Relaxed structures: P213 RhSi(100) on Pm-3m Ni3Si(100)

1 cell of RhSi(100) on 2 of Ni3Si(100), with [001] along [011]; the film is strained by +4.5% and +4.5% in the plane and −2.9% along its normal. The learned potential PET-MAD placed the film on the substrate, for up to three pairs of terminations. DFT then relaxed up to 6 Å on each side of the interface, with the rest of the substrate held and the rest of the film rigid, and the same atoms of each slab alone.

The interface (24 Ni, 10 Rh and 18 Si atoms), relaxed in r2SCAN+rVV10:
52
Lattice="3.4579 3.4579 0 -3.4579 3.4579 0 0 0 38.4" pbc="T T F"
Ni -1.728 1.729 7.552
Ni 1.729 1.729 7.552
Si 0 0.001 7.686
Si 0 3.459 7.686
Ni -0.001 1.73 9.301
Ni -1.729 3.46 9.302
Ni 1.728 3.46 9.302
Ni -0.001 5.188 9.301
Ni -1.73 1.729 11.031
Ni 1.728 1.729 11.031
Si -3.456 3.458 11.045
Si 0.002 3.458 11.045
Ni 0 1.729 12.752
Ni -1.729 3.458 12.752
Ni 1.729 3.458 12.752
Ni 0 5.187 12.752
Si 0 0 14.481
Ni -1.729 1.729 14.481
Ni 1.729 1.729 14.481
Si 0 3.458 14.481
Ni 0.003 1.726 16.195
Ni -1.725 3.458 16.199
Ni 1.733 3.458 16.193
Ni 0.003 5.188 16.197
Ni -1.718 1.733 17.888
Ni -1.722 5.187 17.89
Si -3.451 3.456 18.012
Si 0.022 3.465 18.004
Ni 0.011 1.739 19.657
Ni -1.704 3.457 19.66
Ni 1.743 3.462 19.683
Ni 0.017 5.18 19.657
Si 1.68 1.793 21.179
Si 1.783 5.132 21.189
Rh -3.329 3.365 21.778
Rh -0.239 3.607 22.031
Rh 1.937 4.783 23.564
Si -0.393 5.597 23.648
Si 0.155 2.936 24.289
Rh -2.198 4.011 24.421
Rh 2.224 2.95 25.702
Si 1.234 5.386 25.775
Si 0.648 1.251 26.587
Rh -0.418 3.792 26.682
Rh 2.028 4.739 27.899
Si -0.461 5.84 27.988
Si 0.198 2.92 28.816
Rh -2.279 3.976 28.813
Rh 2.319 2.967 30.178
Si 1.227 5.261 30.323
Si 0.537 1.37 30.948
Rh -0.512 3.56 30.914

The strained slab of P213 RhSi(100) alone (10 Rh and 10 Si atoms), relaxed in r2SCAN+rVV10:
20
Lattice="3.4579 3.4579 0 -3.4579 3.4579 0 0 0 23.04" pbc="T T F"
Rh 2.487 3.067 6.789
Si 1.199 5.483 6.788
Si 0.786 1.338 7.339
Rh -0.379 3.67 7.471
Rh 2.035 4.825 8.902
Si -0.35 5.808 8.893
Si 0.227 3.017 9.683
Rh -2.137 4.035 9.741
Rh 2.311 2.966 11.049
Si 1.298 5.392 11.117
Si 0.717 1.267 11.936
Rh -0.35 3.808 12.032
Rh 2.097 4.755 13.249
Si -0.392 5.856 13.338
Si 0.266 2.936 14.166
Rh -2.21 3.993 14.163
Rh 2.387 2.983 15.528
Si 1.295 5.278 15.673
Si 0.606 1.386 16.297
Rh -0.444 3.576 16.264

The interface (24 Ni, 10 Rh and 18 Si atoms), relaxed in r2SCAN+rVV10:
52
Lattice="3.4579 3.4579 0 -3.4579 3.4579 0 0 0 38.4" pbc="T T F"
Ni -0.001 1.729 7.528
Ni -1.73 3.459 7.528
Ni 1.728 3.459 7.528
Ni -0.001 5.187 7.528
Si 0 0.001 9.127
Si 0 3.459 9.127
Ni -1.73 1.73 9.171
Ni 1.728 1.73 9.171
Ni 0 1.729 10.881
Ni -1.73 3.458 10.881
Ni 1.728 3.458 10.881
Ni 0 5.187 10.881
Si 0 0 12.596
Ni -1.729 1.729 12.596
Ni 1.729 1.729 12.596
Si 0 3.458 12.596
Ni 0 1.729 14.325
Ni -1.729 3.458 14.325
Ni 1.729 3.458 14.325
Ni 0 5.187 14.325
Si 0.002 3.467 16.028
Si -0.001 6.911 16.003
Ni -1.735 1.735 16.056
Ni -1.727 5.181 16.071
Ni -0.026 1.711 17.783
Ni -1.742 3.451 17.796
Ni 1.74 3.478 17.773
Ni 0.008 5.213 17.82
Si 0.008 3.434 19.244
Si -3.413 3.502 19.439
Ni 1.701 1.79 19.556
Ni -1.733 1.746 19.806
Si 1.871 3.114 21.362
Rh -0.326 4.087 21.41
Rh 0.267 1.21 21.874
Si -2.095 2.426 22.017
Si 0.37 3.375 23.546
Rh -0.753 5.93 23.495
Rh -1.409 1.699 24.319
Si -2.542 4.173 24.25
Rh -0.467 4.09 25.643
Si 1.982 3.071 25.73
Si -2.059 2.384 26.533
Rh 0.332 1.467 26.629
Rh -0.679 5.872 27.846
Si 0.29 3.515 27.935
Rh -1.528 1.651 28.76
Si -2.51 4.052 28.762
Rh -0.388 4.099 30.124
Si 1.977 2.936 30.27
Rh 0.239 1.235 30.86
Si -2.17 2.503 30.894
